Relaxed structures from a DFT study of B in place of Al paired with O in place of N at the 180° domain wall on (10-10) in wurtzite AlN

They can include metastable forms and reference structures, such as a clean host or a free molecule. Learned potentials proposed many of the starting structures, and made any amorphous part.

The defect with the wall at one place (Al107BN107O, charge +1), relaxed in r2SCAN+rVV10:
216
Lattice="9.9454 0 0 0 9.3111 0 -0.0006 1.5534 24.2525" pbc="T T T"
N 2.719 2.243 0.937
Al 4.639 2.243 0.949
N 7.69 2.243 0.932
Al 9.61 2.244 0.948
N 2.719 5.346 0.933
Al 4.639 5.346 0.946
N 7.69 5.346 0.924
Al 9.611 5.346 0.937
N 2.719 8.449 0.937
Al 4.639 8.449 0.949
N 7.69 8.449 0.932
Al 9.61 8.447 0.948
N 0.246 0.69 1.807
Al 2.135 0.69 1.803
N 5.22 0.69 1.811
Al 7.107 0.69 1.801
N 0.246 3.797 1.807
Al 2.135 3.795 1.803
N 5.22 3.795 1.81
Al 7.108 3.795 1.799
N 0.246 6.895 1.807
Al 2.135 6.897 1.803
N 5.22 6.896 1.81
Al 7.108 6.896 1.799
N 2.722 0.691 3.6
Al 4.618 0.691 3.609
N 7.695 0.691 3.598
Al 9.591 0.691 3.607
N 2.722 3.795 3.6
Al 4.618 3.795 3.609
N 7.695 3.795 3.597
Al 9.591 3.795 3.606
N 2.722 6.897 3.599
Al 4.618 6.897 3.609
N 7.695 6.897 3.596
Al 9.591 6.897 3.606
N 0.233 2.243 4.494
Al 2.129 2.243 4.489
N 5.206 2.243 4.497
Al 7.102 2.243 4.487
N 0.233 5.346 4.495
Al 2.13 5.346 4.49
N 5.206 5.346 4.497
Al 7.102 5.346 4.488
N 0.233 8.449 4.494
Al 2.129 8.449 4.489
N 5.206 8.449 4.497
Al 7.102 8.449 4.487
N 2.721 2.243 6.287
Al 4.609 2.243 6.295
N 7.694 2.243 6.286
Al 9.582 2.243 6.293
N 2.722 5.346 6.287
Al 4.609 5.346 6.295
N 7.694 5.346 6.286
Al 9.582 5.346 6.293
N 2.722 8.45 6.287
Al 4.609 8.45 6.294
N 7.694 8.449 6.285
Al 9.582 8.449 6.292
N 0.216 0.69 7.157
Al 2.137 0.69 7.152
N 5.188 0.691 7.16
Al 7.108 0.69 7.15
N 0.217 3.795 7.158
Al 2.137 3.795 7.152
N 5.188 3.794 7.161
Al 7.108 3.795 7.151
N 0.218 6.898 7.157
Al 2.138 6.898 7.153
N 5.187 6.898 7.161
Al 7.107 6.898 7.151
Al 0.308 0.689 9.03
N 2.228 0.69 9.037
Al 5.281 0.69 9.035
N 7.201 0.69 9.034
Al 0.308 3.796 9.031
N 2.228 3.795 9.037
Al 5.281 3.795 9.035
N 7.201 3.796 9.034
Al 0.309 6.898 9.03
N 2.229 6.898 9.039
Al 5.281 6.898 9.036
N 7.2 6.898 9.034
Al 2.809 2.243 9.893
N 4.696 2.243 9.911
Al 7.78 2.243 9.887
N 9.668 2.243 9.9
Al 2.81 5.346 9.896
N 4.697 5.346 9.913
Al 7.781 5.348 9.89
N 9.67 5.349 9.906
Al 7.781 8.449 9.89
N 9.67 8.448 9.906
Al 2.81 8.451 9.896
N 4.697 8.451 9.913
Al 0.318 2.243 11.681
N 2.213 2.243 11.702
Al 5.29 2.243 11.698
N 7.186 2.243 11.694
N 2.218 5.345 11.708
Al 5.291 5.347 11.701
N 7.187 5.349 11.698
Al 0.323 5.353 11.689
Al 0.323 8.444 11.689
N 7.187 8.447 11.698
N 2.218 8.452 11.708
Al 5.291 8.45 11.7
Al 2.8 3.789 12.592
N 4.697 3.792 12.605
Al 7.771 3.796 12.573
N 9.671 3.799 12.576
Al 2.807 6.899 12.591
N 4.705 6.899 12.603
Al 7.777 6.899 12.587
N 9.678 6.899 12.603
Al 2.8 10.008 12.592
N 4.697 10.004 12.605
Al 7.771 10 12.573
N 9.671 9.998 12.576
Al 0.311 3.808 14.344
Al 0.311 9.99 14.344
N 2.192 3.783 14.408
Al 5.281 3.789 14.389
N 7.188 3.792 14.381
Al 0.324 6.899 14.388
N 2.222 6.899 14.398
Al 5.301 6.899 14.385
N 7.202 6.899 14.396
N 2.192 10.014 14.408
Al 5.281 10.008 14.389
N 7.188 10.005 14.381
O 9.599 2.243 15.044
Al 7.769 2.243 15.241
Al 2.742 2.243 15.321
N 4.653 2.243 15.311
Al 2.821 5.346 15.282
N 4.719 5.344 15.29
Al 7.783 5.341 15.276
N 9.682 5.321 15.286
Al 2.821 8.451 15.282
N 4.719 8.453 15.29
Al 7.783 8.456 15.276
N 9.682 8.476 15.286
N 7.216 2.243 17.028
Al 5.318 2.243 17.068
Al 0.368 5.3 17.056
N 2.247 5.343 17.078
Al 5.328 5.335 17.077
N 7.25 5.32 17.087
Al 0.368 8.497 17.056
N 2.247 8.454 17.078
Al 5.328 8.462 17.077
N 7.25 8.477 17.087
N 2.013 2.243 17.156
B 0.533 2.243 17.54
N 9.811 3.576 17.909
Al 7.847 3.741 17.947
N 9.723 6.899 17.944
Al 7.847 10.056 17.947
N 9.811 10.221 17.909
Al 2.812 3.808 17.991
N 4.708 3.78 17.962
Al 2.847 6.899 17.969
N 4.749 6.899 17.96
Al 7.82 6.899 17.965
Al 2.812 9.989 17.991
N 4.708 10.018 17.962
N 7.244 3.785 19.729
Al 0.364 6.899 19.748
N 7.23 6.899 19.748
N 7.244 10.013 19.729
Al 0.372 3.772 19.797
N 2.256 3.794 19.777
Al 5.332 3.791 19.757
N 2.261 6.899 19.756
Al 5.332 6.899 19.761
Al 0.372 10.026 19.797
N 2.257 10.004 19.777
Al 5.332 10.007 19.757
N 4.748 5.343 20.645
Al 7.812 5.344 20.638
N 9.711 5.339 20.619
N 4.748 8.454 20.645
Al 7.812 8.454 20.638
N 9.711 8.459 20.619
Al 2.86 2.243 20.672
N 4.752 2.243 20.654
Al 7.815 2.243 20.659
N 9.711 2.243 20.676
Al 2.853 5.351 20.661
Al 2.853 8.447 20.661
N 2.243 2.244 22.448
N 7.213 2.244 22.439
Al 0.352 5.346 22.449
N 2.239 5.348 22.438
N 7.217 5.344 22.426
Al 0.352 8.452 22.449
N 2.239 8.45 22.438
N 7.217 8.454 22.426
Al 0.357 2.244 22.48
Al 5.327 2.244 22.465
Al 5.328 5.346 22.457
Al 5.328 8.452 22.457
Al 2.822 3.798 23.32
N 4.742 3.797 23.316
Al 7.793 3.797 23.314
N 9.713 3.8 23.314
Al 2.821 6.899 23.316
N 4.742 6.899 23.311
Al 7.791 6.899 23.304
N 9.71 6.899 23.297
Al 2.823 10 23.32
N 4.742 10.001 23.316
Al 7.793 10.002 23.314
N 9.713 9.998 23.314

The defect with the wall at one place (Al107BN107O, charge +1), relaxed in r2SCAN+rVV10:
216
Lattice="9.9454 0 0 0 9.3111 0 -0.0006 1.5534 24.2525" pbc="T T T"
N 2.74 2.241 0.942
Al 4.659 2.241 0.944
N 7.711 2.241 0.947
Al 9.631 2.241 0.938
N 2.739 5.343 0.942
Al 4.659 5.344 0.943
N 7.712 5.344 0.945
Al 9.632 5.343 0.938
N 2.739 8.45 0.942
Al 4.659 8.449 0.943
N 7.712 8.449 0.945
Al 9.632 8.45 0.939
N 0.27 0.692 1.814
Al 2.159 0.691 1.798
N 5.243 0.689 1.821
Al 7.13 0.688 1.804
N 0.27 3.79 1.814
Al 2.159 3.791 1.798
N 5.243 3.793 1.821
Al 7.13 3.794 1.804
N 0.272 6.896 1.808
Al 2.16 6.896 1.795
N 5.244 6.896 1.819
Al 7.131 6.896 1.8
N 2.753 0.692 3.606
Al 4.648 0.689 3.608
N 7.722 0.688 3.616
Al 9.617 0.695 3.597
N 2.753 3.79 3.606
Al 4.649 3.793 3.608
N 7.722 3.795 3.616
Al 9.617 3.787 3.596
N 2.754 6.896 3.602
Al 4.65 6.896 3.606
N 7.727 6.896 3.61
Al 9.622 6.896 3.589
N 0.262 2.241 4.511
Al 2.163 2.241 4.494
N 5.235 2.241 4.511
Al 7.133 2.241 4.499
N 0.268 5.34 4.484
Al 2.169 5.343 4.481
N 5.243 5.347 4.513
Al 7.14 5.35 4.5
N 5.243 8.446 4.513
Al 7.14 8.443 4.5
N 0.268 8.453 4.484
Al 2.169 8.45 4.481
N 2.738 2.241 6.304
Al 4.638 2.241 6.293
N 7.718 2.241 6.306
Al 9.616 2.241 6.296
N 2.751 5.347 6.289
Al 9.628 5.332 6.252
Al 4.659 5.351 6.297
N 7.748 5.356 6.316
N 2.752 8.446 6.289
Al 4.659 8.443 6.297
N 7.748 8.437 6.316
Al 9.628 8.461 6.252
O 0.341 6.897 6.951
Al 2.17 6.897 7.149
N 0.257 0.663 7.194
Al 2.156 0.684 7.184
N 5.22 0.687 7.198
Al 7.119 0.688 7.19
N 0.257 3.819 7.194
Al 2.156 3.798 7.184
N 5.22 3.795 7.198
Al 7.119 3.794 7.19
N 5.287 6.897 7.219
Al 7.197 6.897 7.228
N 2.724 6.897 8.936
Al 9.572 0.643 8.964
N 2.689 0.663 8.995
Al 4.612 0.678 8.985
N 7.693 0.686 8.986
N 2.689 3.82 8.995
Al 4.612 3.805 8.985
N 7.693 3.797 8.986
Al 9.572 3.84 8.964
Al 4.622 6.897 8.976
N 7.927 6.897 9.064
B 9.406 6.897 9.448
N 0.128 5.564 9.817
N 0.128 8.23 9.817
N 0.216 2.241 9.852
Al 2.119 2.241 9.873
N 5.19 2.241 9.868
Al 7.093 2.241 9.877
Al 7.127 5.332 9.899
Al 2.092 5.399 9.854
N 5.232 5.361 9.87
Al 2.092 8.395 9.854
N 5.232 8.433 9.87
Al 7.127 8.462 9.899
N 2.695 5.356 11.637
N 2.695 8.438 11.637
N 2.709 2.242 11.656
Al 4.607 2.241 11.669
N 7.678 2.242 11.664
Al 9.575 2.241 11.656
Al 4.607 5.35 11.665
N 7.682 5.347 11.685
Al 9.567 5.368 11.705
Al 4.607 8.445 11.665
N 7.682 8.447 11.685
Al 9.567 8.426 11.705
N 0.228 3.802 12.527
Al 2.127 3.796 12.546
N 0.228 9.992 12.527
Al 2.127 9.998 12.546
N 5.191 3.797 12.553
Al 7.086 3.789 12.569
N 0.228 6.897 12.584
Al 2.124 6.897 12.567
N 5.187 6.897 12.562
Al 7.079 6.897 12.58
N 5.191 9.997 12.553
Al 7.086 10.005 12.569
N 2.722 3.797 14.334
N 7.7 3.793 14.346
N 2.725 6.897 14.347
N 2.722 9.998 14.334
N 7.7 10.002 14.346
Al 4.611 3.795 14.365
Al 9.587 3.795 14.357
Al 4.611 6.897 14.373
N 7.696 6.897 14.356
Al 9.582 6.897 14.387
Al 4.611 10 14.365
Al 9.587 10 14.357
N 0.229 2.242 15.205
Al 2.148 2.242 15.212
N 5.196 2.242 15.219
Al 7.118 2.242 15.224
N 0.226 5.341 15.222
Al 2.145 5.344 15.222
N 5.197 5.344 15.224
Al 7.116 5.342 15.228
N 0.226 8.454 15.222
Al 2.145 8.45 15.222
N 5.197 8.451 15.224
Al 7.116 8.452 15.228
Al 0.329 2.242 17.098
N 2.249 2.242 17.085
Al 5.3 2.242 17.106
N 7.221 2.242 17.094
Al 0.329 5.344 17.108
N 2.249 5.345 17.092
Al 5.3 5.345 17.11
N 7.221 5.345 17.097
N 2.249 8.45 17.092
Al 0.329 8.451 17.108
Al 5.3 8.45 17.11
N 7.221 8.45 17.097
Al 2.832 3.793 17.959
N 4.719 3.793 17.971
Al 7.805 3.793 17.963
N 9.693 3.791 17.967
Al 2.832 6.898 17.961
N 4.72 6.897 17.971
Al 7.804 6.898 17.963
N 9.693 6.898 17.968
Al 2.832 10.003 17.96
N 4.719 10.002 17.971
Al 7.805 10.002 17.963
N 9.693 10.004 17.967
Al 0.348 3.793 19.767
N 2.245 3.793 19.757
Al 5.321 3.793 19.769
N 7.218 3.794 19.76
Al 0.348 6.898 19.768
N 2.245 6.898 19.758
Al 5.321 6.898 19.77
N 7.218 6.898 19.76
Al 0.348 10.003 19.767
N 2.245 10.002 19.757
Al 5.321 10.002 19.769
N 7.218 10.002 19.76
Al 2.837 2.242 20.648
Al 2.837 5.345 20.648
Al 7.81 5.346 20.649
Al 2.837 8.45 20.648
Al 7.81 8.45 20.65
N 4.733 2.242 20.658
Al 7.81 2.242 20.65
N 9.706 2.242 20.656
N 4.733 5.346 20.657
N 9.707 5.345 20.654
N 4.734 8.45 20.657
N 9.707 8.45 20.655
N 2.245 2.243 22.446
N 7.218 2.242 22.448
N 2.245 5.346 22.446
N 7.218 5.346 22.447
N 2.245 8.45 22.446
N 7.218 8.45 22.448
Al 0.357 2.243 22.453
Al 5.33 2.242 22.455
Al 0.357 5.346 22.452
Al 5.33 5.346 22.455
Al 0.358 8.45 22.453
Al 5.331 8.45 22.455
Al 2.832 3.794 23.311
N 4.752 3.794 23.322
Al 7.801 3.794 23.313
N 9.722 3.794 23.318
Al 2.832 6.897 23.311
N 4.752 6.898 23.321
Al 7.803 6.898 23.312
N 9.723 6.897 23.318
Al 2.832 10.002 23.311
N 4.752 10.001 23.321
Al 7.803 10.002 23.313
N 9.723 10.002 23.318

The defect with the wall at one place (Al107BN107O, charge +1), relaxed in r2SCAN+rVV10:
216
Lattice="9.9454 0 0 0 9.3111 0 -0.0006 1.5534 24.2525" pbc="T T T"
N 2.709 2.243 0.939
Al 4.629 2.243 0.943
N 7.681 2.243 0.936
Al 9.601 2.243 0.94
N 2.709 5.346 0.938
Al 4.629 5.346 0.943
N 7.681 5.346 0.935
Al 9.601 5.346 0.94
N 2.708 8.45 0.939
Al 4.629 8.45 0.943
N 7.681 8.45 0.936
Al 9.601 8.45 0.941
N 0.237 0.691 1.812
Al 2.125 0.691 1.798
N 5.209 0.691 1.815
Al 7.097 0.691 1.796
N 0.237 3.794 1.811
Al 2.125 3.794 1.799
N 5.209 3.794 1.815
Al 7.097 3.794 1.796
N 0.237 6.897 1.811
Al 2.125 6.898 1.798
N 5.209 6.898 1.815
Al 7.097 6.898 1.796
N 2.711 0.691 3.605
Al 4.607 0.691 3.605
N 7.684 0.692 3.602
Al 9.58 0.692 3.601
N 2.712 3.795 3.606
Al 4.608 3.795 3.606
N 7.684 3.795 3.601
Al 9.58 3.795 3.6
N 2.711 6.897 3.605
Al 4.607 6.898 3.605
N 7.684 6.897 3.602
Al 9.58 6.897 3.601
N 0.223 2.245 4.498
Al 2.119 2.243 4.488
N 5.194 2.243 4.503
Al 7.091 2.243 4.483
N 0.223 5.344 4.498
Al 2.12 5.346 4.488
N 5.194 5.346 4.503
Al 7.091 5.346 4.483
N 0.222 8.45 4.494
Al 2.118 8.45 4.483
N 5.195 8.45 4.501
Al 7.091 8.45 4.481
N 2.711 2.243 6.298
Al 4.599 2.245 6.295
N 7.683 2.243 6.29
Al 9.57 2.247 6.285
N 2.711 5.346 6.298
Al 4.599 5.344 6.295
N 7.683 5.346 6.289
Al 9.57 5.342 6.285
N 2.71 8.45 6.291
Al 4.596 8.45 6.289
N 7.681 8.45 6.29
Al 9.569 8.45 6.28
N 0.21 0.694 7.145
Al 2.129 0.688 7.149
Al 7.089 0.692 7.142
N 0.21 6.895 7.145
Al 2.129 6.901 7.149
Al 7.089 6.897 7.142
N 5.17 0.689 7.168
N 0.202 3.795 7.173
Al 2.124 3.795 7.156
N 5.182 3.795 7.169
Al 7.101 3.795 7.151
N 5.17 6.901 7.168
Al 0.289 0.704 8.998
Al 5.261 0.685 9.038
N 7.188 0.692 9.032
Al 0.301 3.795 9.044
N 2.221 3.795 9.047
Al 5.282 3.795 9.038
N 7.205 3.795 9.044
Al 0.289 6.885 8.998
Al 5.261 6.904 9.038
N 7.188 6.898 9.032
N 2.188 0.68 9.059
N 2.188 6.909 9.059
O 9.575 8.45 9.645
Al 2.814 2.242 9.898
N 4.704 2.24 9.914
Al 7.778 2.239 9.895
N 9.667 2.218 9.915
Al 2.814 5.348 9.898
N 4.703 5.349 9.914
Al 7.778 5.351 9.895
N 9.667 5.371 9.915
Al 2.739 8.45 9.937
N 4.64 8.45 9.934
Al 7.759 8.45 9.855
Al 0.366 2.196 11.685
N 2.243 2.24 11.702
Al 5.325 2.231 11.704
N 7.245 2.217 11.711
Al 0.366 5.394 11.685
N 2.243 5.35 11.702
Al 5.325 5.359 11.704
N 7.245 5.373 11.711
Al 5.316 8.45 11.694
N 7.212 8.45 11.651
N 2.009 8.45 11.782
B 0.534 8.451 12.168
N 9.808 7.117 12.532
N 9.808 9.784 12.532
Al 2.841 3.795 12.591
N 4.745 3.795 12.582
Al 7.814 3.795 12.589
N 9.719 3.795 12.568
Al 2.808 6.885 12.614
N 4.704 6.915 12.584
Al 7.842 6.952 12.569
Al 7.842 9.949 12.569
Al 2.808 10.017 12.614
N 4.704 9.986 12.584
Al 0.365 3.795 14.371
N 2.26 3.795 14.38
Al 5.332 3.795 14.383
N 7.229 3.795 14.373
Al 0.372 6.922 14.419
N 2.256 6.9 14.401
Al 5.332 6.903 14.378
N 7.243 6.909 14.352
Al 0.372 9.98 14.419
N 2.256 10.001 14.401
Al 5.332 9.998 14.378
N 7.243 9.992 14.352
N 9.711 2.235 15.243
N 9.711 5.355 15.243
Al 2.85 2.248 15.289
N 4.747 2.24 15.268
Al 7.809 2.24 15.267
Al 2.85 5.343 15.289
N 4.747 5.351 15.268
Al 7.809 5.35 15.267
Al 2.857 8.451 15.3
N 4.751 8.451 15.276
Al 7.812 8.451 15.287
N 9.71 8.451 15.299
Al 0.351 2.242 17.066
N 2.248 2.244 17.066
Al 5.328 2.242 17.072
N 7.226 2.24 17.054
Al 0.351 5.349 17.066
N 2.248 5.346 17.066
Al 5.328 5.348 17.072
N 7.226 5.35 17.054
Al 0.356 8.451 17.095
N 2.252 8.451 17.075
Al 5.326 8.451 17.08
N 7.222 8.451 17.066
N 9.705 3.795 17.946
Al 2.836 3.795 17.97
N 4.735 3.795 17.957
Al 7.807 3.795 17.959
Al 2.838 6.896 17.974
N 4.734 6.897 17.962
Al 7.809 6.898 17.968
N 9.706 6.895 17.962
Al 2.838 10.005 17.974
N 4.734 10.005 17.962
Al 7.809 10.004 17.968
N 9.706 10.007 17.962
N 7.216 3.795 19.746
Al 0.342 3.796 19.756
N 2.241 3.795 19.753
Al 5.316 3.795 19.76
Al 0.343 6.897 19.765
N 2.242 6.898 19.757
Al 5.316 6.899 19.764
N 7.215 6.899 19.752
Al 0.343 10.005 19.765
N 2.242 10.004 19.757
Al 5.316 10.004 19.764
N 7.215 10.004 19.752
Al 7.803 2.245 20.648
N 9.698 2.246 20.649
Al 7.803 5.346 20.648
N 9.698 5.345 20.648
Al 7.803 8.451 20.649
N 9.699 8.451 20.649
Al 2.831 2.245 20.652
N 4.726 2.245 20.651
Al 2.831 5.346 20.652
N 4.726 5.346 20.651
Al 2.831 8.451 20.652
N 4.726 8.451 20.651
N 2.228 2.244 22.441
N 7.201 2.244 22.438
N 2.228 5.347 22.441
N 7.201 5.347 22.438
N 2.228 8.451 22.442
N 7.201 8.451 22.439
Al 0.34 2.245 22.453
Al 5.313 2.244 22.455
Al 0.34 5.346 22.453
Al 5.313 5.347 22.454
Al 0.34 8.451 22.454
Al 5.313 8.451 22.455
Al 2.81 3.796 23.312
N 4.73 3.796 23.318
Al 7.782 3.796 23.309
N 9.702 3.796 23.316
Al 2.809 6.899 23.311
N 4.73 6.899 23.317
Al 7.782 6.899 23.308
N 9.702 6.899 23.314
Al 2.809 10.003 23.312
N 4.73 10.003 23.317
Al 7.782 10.004 23.309
N 9.702 10.004 23.315

The defect with the wall at one place (Al107BN107O, charge +1), relaxed in r2SCAN+rVV10:
216
Lattice="9.9454 0 0 0 9.3111 0 -0.0006 1.5534 24.2525" pbc="T T T"
N 2.712 2.242 0.94
Al 4.632 2.242 0.943
N 7.683 2.242 0.936
Al 9.604 2.242 0.939
N 2.712 5.345 0.939
Al 4.631 5.346 0.943
N 7.684 5.345 0.935
Al 9.604 5.346 0.938
N 2.712 8.45 0.939
Al 4.631 8.45 0.943
N 7.684 8.45 0.936
Al 9.604 8.45 0.939
N 0.241 0.691 1.81
Al 2.129 0.691 1.8
N 5.213 0.69 1.815
Al 7.101 0.691 1.797
N 0.242 3.794 1.809
Al 2.13 3.794 1.801
N 5.213 3.794 1.815
Al 7.101 3.794 1.797
N 0.241 6.897 1.809
Al 2.129 6.897 1.799
N 5.213 6.897 1.815
Al 7.101 6.897 1.796
N 2.718 0.691 3.605
Al 4.613 0.691 3.605
N 7.691 0.691 3.601
Al 9.586 0.692 3.598
N 2.719 3.794 3.607
Al 4.614 3.794 3.606
N 7.691 3.794 3.602
Al 9.586 3.794 3.596
N 2.718 6.897 3.605
Al 4.613 6.897 3.605
N 7.691 6.897 3.601
Al 9.586 6.896 3.597
N 0.232 2.245 4.494
Al 2.131 2.242 4.494
N 5.203 2.242 4.505
Al 7.101 2.243 4.489
N 0.232 5.343 4.494
Al 2.131 5.346 4.494
N 5.203 5.346 4.504
Al 7.101 5.345 4.489
N 0.231 8.45 4.489
Al 2.13 8.45 4.49
N 5.202 8.45 4.503
Al 7.1 8.45 4.484
N 2.716 2.24 6.302
Al 4.615 2.244 6.292
N 7.686 2.243 6.293
Al 9.585 2.25 6.275
N 2.716 5.348 6.302
Al 4.615 5.344 6.292
N 7.686 5.346 6.293
Al 9.585 5.338 6.275
N 2.713 8.45 6.297
Al 4.611 8.45 6.29
N 7.684 8.45 6.288
Al 9.583 8.45 6.268
N 0.229 0.696 7.162
Al 2.123 0.687 7.179
N 5.191 0.69 7.2
Al 7.087 0.689 7.168
N 0.229 3.794 7.196
Al 2.126 3.794 7.179
N 5.202 3.794 7.197
Al 7.096 3.794 7.177
N 0.229 6.893 7.162
Al 2.123 6.902 7.179
N 5.191 6.898 7.2
Al 7.087 6.899 7.168
Al 9.572 0.712 8.924
Al 9.572 6.877 8.924
N 2.69 0.668 9.013
Al 4.59 0.686 8.991
N 7.705 0.677 8.972
N 2.724 3.794 8.987
Al 4.62 3.794 8.992
N 7.7 3.794 8.983
Al 9.584 3.794 8.989
N 2.69 6.921 9.013
Al 4.59 6.902 8.991
N 7.705 6.912 8.972
O 0.235 8.45 9.604
Al 2.14 2.244 9.846
Al 7.123 2.234 9.839
Al 2.14 5.344 9.846
Al 7.123 5.354 9.839
Al 7.086 8.45 9.827
N 0.215 2.216 9.852
N 5.202 2.235 9.857
N 0.215 5.373 9.852
N 5.202 5.354 9.857
Al 2.041 8.45 9.878
N 5.172 8.45 9.853
Al 0.33 2.194 11.722
N 2.233 2.242 11.726
Al 5.309 2.228 11.73
N 7.261 2.213 11.725
N 2.233 5.348 11.726
Al 0.33 5.396 11.722
Al 5.309 5.361 11.73
N 7.261 5.376 11.725
Al 5.302 8.45 11.723
N 7.191 8.45 11.698
N 1.958 8.45 11.801
B 0.486 8.45 12.202
N 9.779 7.117 12.549
N 9.779 9.784 12.549
Al 2.834 3.795 12.585
N 4.731 3.795 12.582
Al 7.809 3.795 12.58
N 9.701 3.795 12.577
Al 2.787 6.886 12.602
N 4.673 6.916 12.58
Al 7.834 6.955 12.566
Al 7.834 9.945 12.566
Al 2.787 10.015 12.602
N 4.673 9.984 12.58
Al 0.356 3.795 14.378
N 2.249 3.795 14.379
Al 5.322 3.795 14.386
N 7.216 3.795 14.37
Al 0.359 6.921 14.432
N 2.241 6.902 14.397
Al 5.319 6.904 14.379
N 7.227 6.907 14.354
Al 0.359 9.98 14.432
N 2.241 9.999 14.397
Al 5.319 9.997 14.379
N 7.227 9.994 14.354
N 9.698 2.236 15.247
N 9.698 5.353 15.247
Al 2.837 2.246 15.286
N 4.735 2.239 15.266
Al 7.794 2.241 15.266
Al 2.837 5.343 15.286
Al 7.794 5.349 15.266
N 4.735 5.351 15.266
Al 2.843 8.45 15.298
N 4.737 8.45 15.275
Al 7.795 8.45 15.286
N 9.695 8.45 15.305
Al 0.341 2.242 17.069
N 2.239 2.243 17.064
Al 5.318 2.242 17.071
N 7.216 2.24 17.055
Al 0.341 5.348 17.069
N 2.239 5.347 17.064
Al 5.318 5.348 17.071
N 7.216 5.349 17.055
Al 0.345 8.45 17.099
N 2.242 8.45 17.075
Al 5.316 8.45 17.08
N 7.211 8.45 17.067
N 9.697 3.795 17.948
Al 2.828 3.795 17.968
N 4.726 3.795 17.956
Al 7.798 3.795 17.959
Al 2.829 6.896 17.974
N 4.726 6.897 17.961
Al 7.799 6.897 17.968
N 9.698 6.894 17.964
Al 2.829 10.005 17.974
N 4.726 10.004 17.961
Al 7.799 10.004 17.968
N 9.698 10.007 17.964
N 7.21 3.795 19.747
Al 0.336 3.795 19.757
N 2.236 3.795 19.753
Al 5.31 3.795 19.759
Al 0.338 6.896 19.765
N 2.236 6.898 19.757
Al 5.31 6.898 19.763
N 7.209 6.898 19.753
Al 0.338 10.005 19.765
N 2.236 10.004 19.757
Al 5.31 10.003 19.763
N 7.209 10.003 19.753
Al 7.799 2.244 20.648
N 9.694 2.246 20.649
Al 7.799 5.346 20.648
N 9.694 5.344 20.649
Al 7.799 8.451 20.649
N 9.695 8.451 20.649
Al 2.827 2.245 20.652
N 4.722 2.245 20.651
Al 2.827 5.346 20.652
N 4.722 5.346 20.651
Al 2.827 8.451 20.652
N 4.722 8.451 20.651
N 2.227 2.244 22.442
N 7.199 2.244 22.439
N 2.227 5.347 22.442
N 7.199 5.346 22.438
N 2.227 8.451 22.442
N 7.199 8.451 22.439
Al 0.339 2.244 22.453
Al 5.311 2.244 22.454
Al 0.339 5.346 22.452
Al 5.311 5.347 22.454
Al 0.339 8.451 22.453
Al 5.311 8.451 22.454
Al 2.81 3.795 23.313
N 4.73 3.795 23.317
Al 7.781 3.795 23.309
N 9.701 3.795 23.314
Al 2.809 6.899 23.312
N 4.73 6.899 23.317
Al 7.781 6.899 23.308
N 9.701 6.899 23.313
Al 2.809 10.003 23.312
N 4.73 10.003 23.317
Al 7.782 10.003 23.309
N 9.702 10.003 23.314
